Relaxed structures: Cmc21 Si2N2O(010) on Pnma ScAlO3(110)

1 cell of Si2N2O(010) on 1 of ScAlO3(110), with [001] along [001]; the film is strained by +1.6% and +0.1% in the plane and −0.6% along its normal. The learned potential PET-MAD placed the film on the substrate, for up to three pairs of terminations. DFT then relaxed up to 6 Å on each side of the interface, with the rest of the substrate held and the rest of the film rigid, and the same atoms of each slab alone.

The interface (18 Al, 28 N, 68 O, 18 Sc and 28 Si atoms), relaxed in r2SCAN+rVV10:
160
Lattice="4.9255 0 0 0 8.8816 0 0 0 51.2" pbc="T T F"
O 2.222 8.846 6.697
Sc 2.658 1.879 6.881
O 4.632 1.795 7.043
O 3.269 3.928 7.315
Al 4.838 3.369 8.037
Al 2.444 7.834 8.067
O 1.549 2.369 8.532
O 0.601 4.911 8.67
Sc 0.146 0.689 8.765
O 3.297 6.521 8.874
O 0.899 7.657 8.936
Sc 2.523 4.582 9.091
O 3.107 0.279 9.156
O 4.035 2.71 9.536
Al 4.898 6.27 9.845
Al 2.482 1.861 10.118
O 0.993 0.883 10.624
Sc 2.352 7.919 10.828
O 1.874 3.455 10.875
O 3.973 5.014 10.981
O 1.473 6.071 11.065
O 4.327 7.622 11.219
Sc 4.834 3.153 11.406
O 3.418 1.281 11.598
Al 4.923 0.325 12.126
Al 2.46 4.788 12.071
O 1.522 8.266 12.681
Sc 0.104 6.443 12.874
O 0.585 1.919 12.987
O 3.404 3.487 13.146
O 0.941 4.528 13.192
O 3.048 6.096 13.351
Sc 2.567 1.573 13.464
O 3.984 8.63 13.657
Al 0 3.24 14.225
Al 2.463 7.68 14.225
O 0.941 6.73 14.793
Sc 2.359 4.907 14.986
O 1.878 0.383 15.099
O 3.984 1.951 15.259
O 1.522 2.992 15.304
O 4.34 4.56 15.463
Sc 4.822 0.036 15.576
O 3.404 7.094 15.77
Al 2.463 1.703 16.337
Al 0 6.144 16.337
O 1.522 5.194 16.905
Sc 0.104 3.37 17.098
O 0.585 7.729 17.212
O 3.404 0.415 17.371
O 0.941 1.456 17.416
O 3.048 3.023 17.576
Sc 2.567 7.382 17.689
O 3.984 5.558 17.882
Al 0 0.167 18.45
Al 2.463 4.608 18.45
O 0.941 3.658 19.017
Sc 2.359 1.834 19.211
O 1.878 6.193 19.324
O 3.984 7.76 19.483
O 1.522 8.802 19.529
O 4.34 1.488 19.688
Sc 4.822 5.846 19.801
O 3.404 4.022 19.994
Al 4.923 3.078 20.561
Al 2.461 7.494 20.558
O 1.518 2.142 21.127
Sc 0.085 0.26 21.282
O 0.598 4.625 21.506
O 3.45 6.214 21.544
O 0.943 7.265 21.642
O 3.026 8.826 21.74
Sc 2.604 4.37 21.937
O 3.978 2.491 22.089
Al 2.471 1.519 22.566
Al 4.919 6.022 22.792
O 0.856 0.611 23.17
Sc 2.303 7.691 23.426
O 2.07 3.004 23.74
O 3.942 4.695 23.688
O 1.659 5.776 23.658
Sc 0.048 2.945 23.904
O 4.23 7.331 23.885
O 3.174 0.77 24.097
Al 4.697 0.033 24.637
Al 2.499 4.623 24.809
O 0.211 1.679 25.44
O 0.929 4.203 25.517
O 1.242 8.209 25.511
Sc 2.126 1.395 25.637
N 3.406 4.246 26.558
N 3.78 8.465 26.65
Si 0.142 4.643 26.838
Si 0.396 7.806 26.906
O 0.403 6.217 27.143
O 2.829 1.823 27.625
Si 2.693 3.476 27.92
Si 2.945 0.15 27.989
N 1.007 3.795 28.101
N 1.266 8.631 28.159
N 3.523 3.749 29.433
N 3.672 8.719 29.499
Si 0.431 0.21 29.614
Si 0.293 3.382 29.597
O 0.579 1.805 29.893
O 3.042 6.229 30.37
Si 2.786 4.658 30.707
Si 2.839 7.802 30.713
N 1.098 4.291 30.846
N 1.165 8.191 30.875
N 3.591 4.303 32.214
N 3.591 8.164 32.213
Si 0.353 4.663 32.36
Si 0.353 7.804 32.358
O 0.597 6.234 32.701
O 3.059 1.792 33.095
Si 2.816 0.221 33.439
Si 2.816 3.362 33.437
N 1.129 3.723 33.583
N 1.128 8.745 33.582
N 3.591 3.723 34.942
N 3.591 8.744 34.943
Si 0.353 0.222 35.089
Si 0.353 3.364 35.087
O 0.597 1.793 35.431
O 3.059 6.232 35.824
Si 2.816 4.662 36.168
Si 2.816 7.803 36.166
N 1.128 4.305 36.311
N 1.129 8.163 36.312
N 3.591 4.303 37.673
N 3.591 8.164 37.671
Si 0.353 4.663 37.818
Si 0.353 7.804 37.816
O 0.597 6.234 38.16
O 3.059 1.792 38.553
Si 2.816 0.221 38.897
Si 2.816 3.362 38.895
N 1.129 3.723 39.041
N 1.128 8.745 39.04
N 3.592 3.743 40.396
N 3.592 8.723 40.397
Si 0.355 3.375 40.549
Si 0.355 0.208 40.55
O 0.571 1.792 40.89
O 3.1 6.233 41.406
Si 2.815 4.655 41.641
Si 2.813 7.811 41.639
N 1.127 4.324 41.761
N 1.125 8.14 41.762
N 3.614 4.169 43.13
N 3.614 8.298 43.129
Si 0.372 4.622 43.337
Si 0.371 7.842 43.337
O 0.438 6.232 43.597
Si 2.615 0.332 44.141
Si 2.615 3.252 44.14
O 3.221 1.791 44.516
N 1.111 3.668 44.494
N 1.109 8.801 44.49

The strained slab of Cmc21 Si2N2O(010) alone (28 N, 14 O and 28 Si atoms), relaxed in r2SCAN+rVV10:
70
Lattice="4.9255 0 0 0 8.8816 0 0 0 32" pbc="T T F"
N 3.58 4.34 7.111
O 0.733 6.249 7.109
N 3.58 8.16 7.109
Si 0.147 4.781 7.479
Si 0.147 7.717 7.478
O 2.882 1.809 8.024
Si 2.833 0.201 8.287
Si 2.832 3.416 8.288
N 1.148 3.879 8.5
N 1.149 8.62 8.499
N 3.588 3.72 9.861
N 3.588 8.777 9.86
Si 0.35 0.232 9.988
Si 0.35 3.384 9.989
O 0.643 1.808 10.226
O 3.046 6.249 10.728
Si 2.818 4.668 11.076
Si 2.818 7.829 11.075
N 1.129 4.301 11.229
N 1.128 8.196 11.227
N 3.59 4.318 12.587
N 3.59 8.179 12.585
Si 0.352 4.678 12.732
Si 0.352 7.82 12.731
O 0.595 6.249 13.074
O 3.058 1.807 13.467
Si 2.815 0.236 13.811
Si 2.815 3.377 13.809
N 1.128 3.738 13.955
N 1.127 8.761 13.955
N 3.59 3.738 15.315
N 3.59 8.759 15.316
Si 0.352 0.237 15.461
Si 0.352 3.379 15.46
O 0.595 1.808 15.803
O 3.058 6.248 16.197
Si 2.815 4.677 16.54
Si 2.815 7.818 16.538
N 1.127 4.32 16.684
N 1.128 8.178 16.684
N 3.59 4.318 18.045
N 3.59 8.179 18.044
Si 0.352 4.678 18.19
Si 0.352 7.82 18.189
O 0.595 6.249 18.532
O 3.058 1.807 18.926
Si 2.815 0.236 19.269
Si 2.815 3.377 19.267
N 1.128 3.738 19.414
N 1.127 8.761 19.413
N 3.591 3.758 20.768
N 3.591 8.739 20.77
Si 0.354 0.223 20.923
Si 0.354 3.391 20.922
O 0.57 1.807 21.262
O 3.099 6.248 21.778
Si 2.814 4.67 22.013
Si 2.812 7.826 22.012
N 1.125 4.339 22.133
N 1.123 8.155 22.134
N 3.613 4.184 23.503
N 3.613 8.313 23.502
Si 0.371 4.638 23.709
Si 0.37 7.857 23.709
O 0.437 6.247 23.97
Si 2.614 0.347 24.514
Si 2.614 3.267 24.513
O 3.219 1.806 24.889
N 1.11 3.684 24.866
N 1.108 8.816 24.863

The interface (18 Al, 28 N, 68 O, 18 Sc and 28 Si atoms), relaxed in r2SCAN+rVV10:
160
Lattice="4.9255 0 0 0 8.8816 0 0 0 51.2" pbc="T T F"
O 1.853 6.829 6.643
Sc 0.083 6.394 7.136
O 4.201 8.263 7.086
O 3.869 4.434 7.233
Al 2.651 7.757 7.894
Al 0.103 3.493 8.127
O 1.282 2.21 8.239
Sc 0.035 0.516 8.614
O 0.82 5.021 8.744
O 3.518 6.539 8.953
O 1.039 7.615 9.008
O 2.977 0.311 9.086
Sc 2.766 4.671 9.05
O 3.895 2.799 9.343
Al 2.361 1.868 9.908
Al 0.09 6.303 10.019
O 0.885 0.933 10.552
O 1.83 3.464 10.747
Sc 2.368 8.005 10.772
O 4.013 4.973 10.963
O 1.533 6.104 11.126
O 4.342 7.624 11.218
Sc 4.799 3.058 11.335
O 3.37 1.282 11.509
Al 2.453 4.769 12.044
Al 4.916 0.327 12.087
O 1.522 8.266 12.648
Sc 0.104 6.443 12.841
O 0.585 1.919 12.955
O 3.404 3.487 13.114
O 0.941 4.528 13.159
O 3.048 6.096 13.319
Sc 2.567 1.573 13.432
O 3.984 8.63 13.625
Al 0 3.24 14.193
Al 2.463 7.68 14.193
O 0.941 6.73 14.761
Sc 2.359 4.907 14.954
O 1.878 0.383 15.067
O 3.984 1.951 15.226
O 1.522 2.992 15.272
O 4.34 4.56 15.431
Sc 4.822 0.036 15.544
O 3.404 7.094 15.737
Al 2.463 1.703 16.305
Al 0 6.144 16.305
O 1.522 5.194 16.873
Sc 0.104 3.37 17.066
O 0.585 7.729 17.179
O 3.404 0.415 17.338
O 0.941 1.456 17.384
O 3.048 3.023 17.543
Sc 2.567 7.382 17.656
O 3.984 5.558 17.85
Al 0 0.167 18.417
Al 2.463 4.608 18.417
O 0.941 3.658 18.985
Sc 2.359 1.834 19.178
O 1.878 6.193 19.292
O 3.984 7.76 19.451
O 1.522 8.802 19.496
O 4.34 1.488 19.656
Sc 4.822 5.846 19.769
O 3.404 4.022 19.962
Al 4.923 3.063 20.529
Al 2.483 7.54 20.553
O 1.565 2.099 21.067
Sc 0.161 0.371 21.339
O 0.528 4.663 21.363
O 3.439 6.231 21.564
O 0.948 7.342 21.64
Sc 2.487 4.352 21.762
O 3.119 8.82 21.886
O 4.084 2.47 22.108
Al 2.572 1.563 22.695
Al 4.912 5.991 22.651
O 1.057 0.613 23.308
O 1.897 3.168 23.309
O 1.59 5.697 23.407
Sc 2.302 7.644 23.479
O 4.05 4.65 23.888
O 4.358 7.255 23.997
Sc 0 2.74 24.107
O 3.698 1.158 24.372
Al 2.282 4.508 24.546
Al 4.875 8.769 24.866
O 1.634 8.426 25.451
O 1.527 3.268 25.614
O 2.378 5.827 25.738
Sc 4.228 5.897 25.748
N 4.116 8.136 26.607
N 4.002 3.672 26.661
Si 2.488 8.707 26.831
Si 2.455 3.007 26.94
O 2.473 1.402 27.203
O 4.805 5.889 27.774
Si 4.864 4.208 28.017
Si 0.001 7.538 28.016
N 1.663 7.916 28.141
N 1.591 3.799 28.22
N 4.081 3.912 29.527
N 4.117 7.878 29.497
Si 2.431 7.487 29.634
Si 2.398 4.292 29.659
O 2.209 5.896 29.9
O 4.673 1.448 30.437
Si 4.884 3.022 30.767
Si 4.895 8.761 30.767
N 1.634 3.413 30.931
N 1.652 8.371 30.904
N 4.109 3.374 32.267
N 4.109 8.395 32.269
Si 2.422 3.014 32.413
Si 2.421 8.754 32.414
O 2.178 1.443 32.756
O 4.641 5.883 33.149
Si 4.884 4.312 33.493
Si 4.884 7.454 33.491
N 1.647 3.955 33.637
N 1.646 7.814 33.637
N 4.109 3.954 34.998
N 4.109 7.815 34.996
Si 2.421 4.313 35.143
Si 2.422 7.455 35.142
O 2.178 5.884 35.485
O 4.641 1.442 35.879
Si 4.884 3.013 36.22
Si 4.884 8.753 36.222
N 1.646 3.373 36.366
N 1.647 8.396 36.366
N 4.109 3.374 37.726
N 4.109 8.395 37.727
Si 2.422 3.014 37.871
Si 2.421 8.754 37.872
O 2.178 1.443 38.214
O 4.641 5.883 38.608
Si 4.884 7.454 38.949
Si 4.884 4.312 38.951
N 1.647 3.955 39.095
N 1.646 7.814 39.096
N 4.108 3.933 40.452
N 4.108 7.834 40.45
Si 2.42 4.299 40.605
Si 2.42 7.467 40.603
O 2.204 5.883 40.944
O 4.601 1.443 41.46
Si 4.887 3.02 41.694
Si 4.885 8.746 41.695
N 1.65 3.349 41.816
N 1.648 8.415 41.815
N 4.086 3.508 43.184
N 4.086 8.26 43.185
Si 2.404 3.051 43.391
Si 2.402 8.714 43.391
O 2.337 1.442 43.652
Si 0.16 4.423 44.196
Si 0.16 7.343 44.195
N 1.666 4.01 44.545
N 1.664 7.76 44.548
O 4.48 5.883 44.571

The interface (18 Al, 28 N, 68 O, 18 Sc and 28 Si atoms), relaxed in r2SCAN+rVV10:
160
Lattice="4.9255 0 0 0 8.8816 0 0 0 51.84" pbc="T T F"
O 1.853 6.829 6.817
Sc 0.083 6.394 7.311
O 4.201 8.263 7.261
O 3.869 4.434 7.407
Al 2.651 7.757 8.069
Al 0.103 3.493 8.302
O 1.282 2.21 8.414
Sc 0.035 0.516 8.789
O 0.82 5.021 8.919
O 3.518 6.539 9.128
Sc 2.766 4.671 9.225
O 1.039 7.615 9.183
O 2.977 0.311 9.261
O 3.895 2.799 9.518
Al 2.361 1.868 10.083
Al 0.09 6.303 10.194
O 0.885 0.933 10.726
O 1.83 3.464 10.922
Sc 2.368 8.005 10.946
O 4.013 4.973 11.138
O 1.533 6.104 11.3
O 4.342 7.624 11.393
Sc 4.799 3.058 11.509
O 3.37 1.282 11.684
Al 2.453 4.769 12.219
Al 4.916 0.327 12.262
O 1.522 8.266 12.823
Sc 0.104 6.443 13.016
O 0.585 1.919 13.129
O 3.404 3.487 13.289
O 0.941 4.528 13.334
O 3.048 6.096 13.493
Sc 2.567 1.573 13.606
O 3.984 8.63 13.8
Al 0 3.24 14.367
Al 2.463 7.68 14.367
O 0.941 6.73 14.935
Sc 2.359 4.907 15.128
O 1.878 0.383 15.242
O 3.984 1.951 15.401
O 1.522 2.992 15.446
O 4.34 4.56 15.605
Sc 4.822 0.036 15.719
O 3.404 7.094 15.912
Al 2.463 1.703 16.48
Al 0 6.144 16.48
O 1.522 5.194 17.047
Sc 0.104 3.37 17.241
O 0.585 7.729 17.354
O 3.404 0.415 17.513
O 0.941 1.456 17.559
O 3.048 3.023 17.718
Sc 2.567 7.382 17.831
O 3.984 5.558 18.024
Al 0 0.167 18.592
Al 2.463 4.608 18.592
O 0.941 3.658 19.16
Sc 2.359 1.834 19.353
O 1.878 6.193 19.466
O 3.984 7.76 19.625
O 1.522 8.802 19.671
O 4.34 1.488 19.83
Sc 4.822 5.846 19.943
O 3.404 4.022 20.137
Al 0.008 3.077 20.701
Al 2.467 7.523 20.704
O 1.554 2.131 21.268
Sc 0.114 0.355 21.504
O 0.586 4.675 21.559
O 3.391 6.2 21.732
O 0.92 7.306 21.807
Sc 2.546 4.279 22.01
O 3.059 8.825 21.966
O 4.046 2.491 22.242
Al 4.891 5.974 22.812
Al 2.524 1.55 22.86
O 0.981 0.609 23.46
Sc 2.245 7.66 23.556
O 1.934 3.132 23.651
O 1.497 5.758 23.831
O 4.037 4.628 23.89
O 4.212 7.249 24.091
Sc 4.874 2.706 24.23
O 3.539 1.081 24.339
Al 2.456 4.586 24.838
Al 4.673 8.788 24.987
O 1.275 7.859 25.489
Sc 4.839 5.93 25.737
O 1.021 3.93 25.758
O 3.066 5.672 26.098
O 1.27 1.338 26.226
N 3.443 2.961 26.741
N 3.692 8.521 26.691
Si 2.004 8.739 26.689
Si 1.786 2.838 26.805
N 1.166 8.288 28.122
N 0.996 3.205 28.247
Si 4.216 2.843 28.262
Si 4.383 8.678 28.269
O 4.146 1.3 28.827
O 1.542 5.758 28.978
Si 1.895 7.311 29.346
Si 1.807 4.192 29.388
N 3.593 7.638 29.436
N 3.492 3.844 29.489
N 1.101 7.678 30.842
N 1.06 3.861 30.897
Si 4.293 4.19 30.995
Si 4.331 7.324 30.983
O 4.053 5.764 31.339
O 1.611 1.311 31.723
Si 1.855 2.881 32.072
Si 1.855 8.622 32.074
N 3.542 3.241 32.218
N 3.543 8.264 32.218
N 1.08 3.242 33.577
N 1.079 8.263 33.579
Si 4.318 2.882 33.723
Si 4.317 8.623 33.724
O 4.074 1.312 34.066
O 1.611 5.751 34.459
Si 1.855 4.181 34.803
Si 1.855 7.322 34.801
N 3.543 3.823 34.947
N 3.542 7.682 34.947
N 1.079 3.822 36.308
N 1.08 7.683 36.306
Si 4.317 4.182 36.453
Si 4.318 7.323 36.452
O 4.074 5.753 36.795
O 1.611 1.31 37.189
Si 1.855 2.881 37.53
Si 1.855 8.622 37.532
N 3.542 3.241 37.676
N 3.543 8.264 37.676
N 1.08 3.242 39.036
N 1.079 8.263 39.037
Si 4.318 2.882 39.181
Si 4.317 8.623 39.182
O 4.074 1.312 39.524
O 1.63 5.753 39.914
Si 1.854 4.179 40.262
Si 1.854 7.326 40.262
N 3.539 3.814 40.407
N 3.538 7.692 40.408
N 1.076 3.833 41.764
N 1.074 7.674 41.764
Si 4.326 4.199 41.893
Si 4.325 7.305 41.894
O 4.05 5.752 42.234
O 1.792 1.312 42.432
Si 1.826 2.857 42.996
Si 1.825 8.649 42.995
N 3.511 3.291 43.142
N 3.511 8.215 43.144
Si 4.454 2.651 44.355
Si 4.453 8.854 44.359
N 1.078 3.016 44.483
N 1.077 8.487 44.482
O 3.791 1.313 45.027

The strained slab of Cmc21 Si2N2O(010) alone (28 N, 14 O and 28 Si atoms), relaxed in r2SCAN+rVV10:
70
Lattice="4.9255 0 0 0 8.8816 0 0 0 32" pbc="T T F"
O 1.358 1.308 6.599
N 3.56 3.023 7.136
N 3.561 8.475 7.136
Si 2.014 2.65 7.266
Si 2.014 8.848 7.267
N 1.068 3.294 8.478
N 1.068 8.204 8.479
Si 4.306 2.854 8.623
Si 4.306 8.644 8.623
O 4.285 1.308 9.183
O 1.601 5.749 9.388
Si 1.879 4.196 9.732
Si 1.879 7.301 9.732
N 3.554 3.827 9.86
N 3.554 7.67 9.86
N 1.093 3.806 11.217
N 1.094 7.691 11.218
Si 4.332 4.175 11.365
Si 4.333 7.322 11.365
O 4.107 5.748 11.715
O 1.636 1.307 12.108
Si 1.874 2.878 12.447
Si 1.874 8.618 12.449
N 3.561 3.238 12.593
N 3.563 8.261 12.592
N 1.099 3.239 13.952
N 1.099 8.259 13.954
Si 4.337 2.879 14.098
Si 4.337 8.619 14.099
O 4.094 1.308 14.441
O 1.631 5.748 14.834
Si 1.874 4.177 15.178
Si 1.874 7.319 15.176
N 3.563 3.82 15.322
N 3.561 7.679 15.322
N 1.099 3.819 16.683
N 1.099 7.679 16.681
Si 4.337 4.178 16.828
Si 4.337 7.32 16.827
O 4.094 5.749 17.17
O 1.631 1.307 17.564
Si 1.874 2.878 17.905
Si 1.874 8.618 17.907
N 3.561 3.238 18.052
N 3.563 8.261 18.051
N 1.099 3.239 19.41
N 1.099 8.259 19.412
Si 4.337 2.879 19.556
Si 4.337 8.619 19.557
O 4.094 1.308 19.899
O 1.649 5.749 20.289
Si 1.873 4.175 20.637
Si 1.873 7.322 20.637
N 3.559 3.811 20.782
N 3.558 7.689 20.784
N 1.095 3.829 22.139
N 1.094 7.67 22.139
Si 4.345 4.196 22.268
Si 4.345 7.302 22.269
O 4.07 5.749 22.609
O 1.811 1.308 22.807
Si 1.846 2.853 23.371
Si 1.845 8.645 23.37
N 3.531 3.287 23.517
N 3.53 8.212 23.519
Si 4.473 2.647 24.73
Si 4.473 8.851 24.734
N 1.097 3.013 24.858
N 1.097 8.483 24.857
O 3.81 1.309 25.402
